Relaxed surfaces of In2MnAg5 (Pmm2)

Miller indices refer to the conventional cell with roughly a = 5.9 Å, b = 4.8 Å, c = 5.1 Å. A slab's termination, or an adsorbate's site, needn't be the most stable one. Unless it was free, the lattice is the bulk crystal's, which may come from another functional.

A (001) slab (10 Ag, 4 In and 2 Mn atoms, net moment 8.3 μB), relaxed in RPBE with the first 8 atoms held:
16
Lattice="4.9125 0 0 0 6.1187 0 0 0 22.9514" pbc="T T F"
In 2.456 3.059 5.855
Ag 2.456 0 6.037
Ag 0 1.56 6.728
Ag 0 4.559 6.728
Ag 2.456 1.556 8.554
Ag 2.456 4.562 8.554
In 0 0 9.325
Mn 0 3.059 9.32
Ag 2.456 0 11.249
In 2.456 3.059 11.184
Ag 0 1.537 11.879
Ag 0 4.582 11.879
Ag 2.456 1.566 13.91
Ag 2.456 4.552 13.91
Mn 0 3.059 14.28
In 0 0 14.511

A (001) slab (10 Ag, 4 In and 2 Mn atoms, net moment 8.4 μB), relaxed in RPBE with the first 8 atoms held:
16
Lattice="4.9125 0 0 0 6.1187 0 0 0 22.9514" pbc="T T F"
In 0 0 5.903
Mn 0 3.059 6.107
Ag 2.456 1.564 6.564
Ag 2.456 4.554 6.564
Ag 0 1.567 8.502
Ag 0 4.552 8.502
Ag 2.456 0 9.278
In 2.456 3.059 9.325
In 0 0 11.117
Mn 0 3.059 11.166
Ag 2.456 1.571 11.898
Ag 2.456 4.548 11.898
Ag 0 1.556 13.729
Ag 0 4.563 13.729
Ag 2.456 0 14.413
In 2.456 3.059 14.603

A (001) slab with H added as an adsorbate (20 Ag, 1 H, 8 In and 4 Mn atoms, net moment 7.7 μB), relaxed in RPBE with the first 16 atoms held:
33
Lattice="4.9125 6.1187 0 -4.9125 6.1187 0 0 0 22.9514" pbc="T T F"
In -2.456 3.059 5.855
In 2.456 3.059 5.855
Ag -2.456 6.119 6.037
Ag 2.456 6.119 6.037
Ag 0 1.56 6.728
Ag 0 4.559 6.728
Ag 0 7.678 6.728
Ag 0 10.678 6.728
Ag -2.456 4.562 8.554
Ag 2.456 4.562 8.554
Ag -2.456 7.675 8.554
Ag 2.456 7.675 8.554
In 0 0 9.325
Mn 0 3.059 9.32
In 0 6.119 9.325
Mn 0 9.178 9.32
In -2.43 9.177 11.144
In -2.446 3.061 11.2
Ag -2.437 6.105 11.297
Ag 2.475 6.134 11.293
Ag 0.056 1.555 11.877
Ag 0.059 4.564 11.878
Ag 0.003 7.666 11.875
Ag 0.001 10.692 11.874
Ag 2.681 4.602 13.948
Ag 2.669 7.68 13.949
Ag -2.243 4.558 13.952
Ag -2.23 7.635 13.963
Mn 0.2 3.059 14.313
Mn 0.272 9.18 14.254
In -4.703 6.111 14.497
In 0.209 6.128 14.496
H 1.92 3.063 14.893

A (001) slab with H added as an adsorbate (20 Ag, 1 H, 8 In and 4 Mn atoms, net moment 16.7 μB), relaxed in RPBE with the first 16 atoms held:
33
Lattice="4.9125 6.1187 0 -4.9125 6.1187 0 0 0 22.9514" pbc="T T F"
In -2.456 3.059 5.855
In 2.456 3.059 5.855
Ag -2.456 6.119 6.037
Ag 2.456 6.119 6.037
Ag 0 1.56 6.728
Ag 0 4.559 6.728
Ag 0 7.678 6.728
Ag 0 10.678 6.728
Ag -2.456 4.562 8.554
Ag 2.456 4.562 8.554
Ag -2.456 7.675 8.554
Ag 2.456 7.675 8.554
In 0 0 9.325
Mn 0 3.059 9.32
In 0 6.119 9.325
Mn 0 9.178 9.32
In -2.456 9.176 11.134
In -2.456 3.061 11.198
Ag -2.456 6.096 11.278
Ag 2.456 6.141 11.276
Ag 0.025 1.552 11.88
Ag 0.027 4.567 11.882
Ag -0.025 7.671 11.88
Ag -0.027 10.685 11.882
Ag -2.456 4.519 13.946
Ag 2.456 4.684 13.887
Ag -2.456 7.548 13.898
Ag 2.456 7.718 13.942
Mn 0.07 3.058 14.3
Mn -0.07 9.176 14.3
In 0.001 6.118 14.489
In 4.911 6.118 14.489
H 2.456 3.06 14.822

A (001) slab with CO added as an adsorbate (20 Ag, 1 C, 8 In, 4 Mn and 1 O atoms, net moment 10.9 μB), relaxed in RPBE with the first 16 atoms held:
34
Lattice="4.9125 6.1187 0 -4.9125 6.1187 0 0 0 22.9514" pbc="T T F"
In -2.456 3.059 5.855
In 2.456 3.059 5.855
Ag -2.456 6.119 6.037
Ag 2.456 6.119 6.037
Ag 0 1.56 6.728
Ag 0 4.559 6.728
Ag 0 7.678 6.728
Ag 0 10.678 6.728
Ag -2.456 4.562 8.554
Ag 2.456 4.562 8.554
Ag -2.456 7.675 8.554
Ag 2.456 7.675 8.554
In 0 0 9.325
Mn 0 3.059 9.32
In 0 6.119 9.325
Mn 0 9.178 9.32
Ag -2.425 6.045 11.061
Ag 2.487 6.193 11.061
In -2.379 9.178 11.302
In 2.425 9.178 11.283
Ag 0.051 1.562 11.845
Ag 0.051 4.557 11.845
Ag 0.015 7.583 12.083
Ag 0.015 10.773 12.083
Ag 2.337 5.473 13.779
Ag -2.575 6.764 13.779
Mn 1.192 3.059 14.002
Mn -1.229 9.178 14.163
In -0.758 1.293 14.659
In -0.758 4.825 14.659
Ag 1.147 7.777 14.775
Ag 1.147 10.579 14.775
C 1.592 3.059 15.757
O 1.832 3.059 16.915

A (001) slab with CO added as an adsorbate (20 Ag, 1 C, 8 In, 4 Mn and 1 O atoms, net moment 9.9 μB), relaxed in RPBE with the first 16 atoms held:
34
Lattice="4.9125 6.1187 0 -4.9125 6.1187 0 0 0 22.9514" pbc="T T F"
In -2.456 3.059 5.855
In 2.456 3.059 5.855
Ag -2.456 6.119 6.037
Ag 2.456 6.119 6.037
Ag 0 1.56 6.728
Ag 0 4.559 6.728
Ag 0 7.678 6.728
Ag 0 10.678 6.728
Ag -2.456 4.562 8.554
Ag 2.456 4.562 8.554
Ag -2.456 7.675 8.554
Ag 2.456 7.675 8.554
In 0 0 9.325
Mn 0 3.059 9.32
In 0 6.119 9.325
Mn 0 9.178 9.32
Ag -2.451 6.106 11.21
In 2.437 9.131 11.226
In -2.456 9.152 11.164
Ag 2.433 6.117 11.37
Ag -0.026 10.678 11.83
Ag -0.018 1.537 11.871
Ag -0.019 4.548 11.863
Ag -0.006 7.638 11.918
Ag -2.651 4.641 13.849
Ag 2.193 4.506 13.944
Ag -2.707 7.641 13.893
Mn 2.272 7.722 13.874
Mn -0.382 2.986 14.246
Ag 4.605 6.123 14.275
In -0.18 6.055 14.518
In -0.187 9.222 14.546
C 2.666 7.826 15.674
O 2.818 7.877 16.844

A (001) slab (20 Ag, 8 In and 4 Mn atoms, net moment 16.4 μB), relaxed in RPBE with the first 16 atoms held:
32
Lattice="4.9125 6.1187 0 -4.9125 6.1187 0 0 0 22.9514" pbc="T T F"
In -2.456 3.059 5.855
In 2.456 3.059 5.855
Ag -2.456 6.119 6.037
Ag 2.456 6.119 6.037
Ag 0 1.56 6.728
Ag 0 4.559 6.728
Ag 0 7.678 6.728
Ag 0 10.678 6.728
Ag -2.456 4.562 8.554
Ag 2.456 4.562 8.554
Ag -2.456 7.675 8.554
Ag 2.456 7.675 8.554
In 0 0 9.325
Mn 0 3.059 9.32
In 0 6.119 9.325
Mn 0 9.178 9.32
In -2.454 3.059 11.183
In -2.454 9.178 11.182
Ag -2.453 6.118 11.257
Ag 2.459 6.119 11.257
Ag 0.004 1.538 11.884
Ag 0.004 4.581 11.884
Ag 0.003 7.657 11.885
Ag 0.003 10.698 11.885
Ag -2.448 4.55 13.909
Ag 2.464 4.549 13.907
Ag -2.449 7.688 13.907
Ag 2.464 7.687 13.909
Mn 0.008 3.059 14.285
Mn 0.008 9.178 14.288
In -4.905 6.118 14.519
In 0.008 6.119 14.519
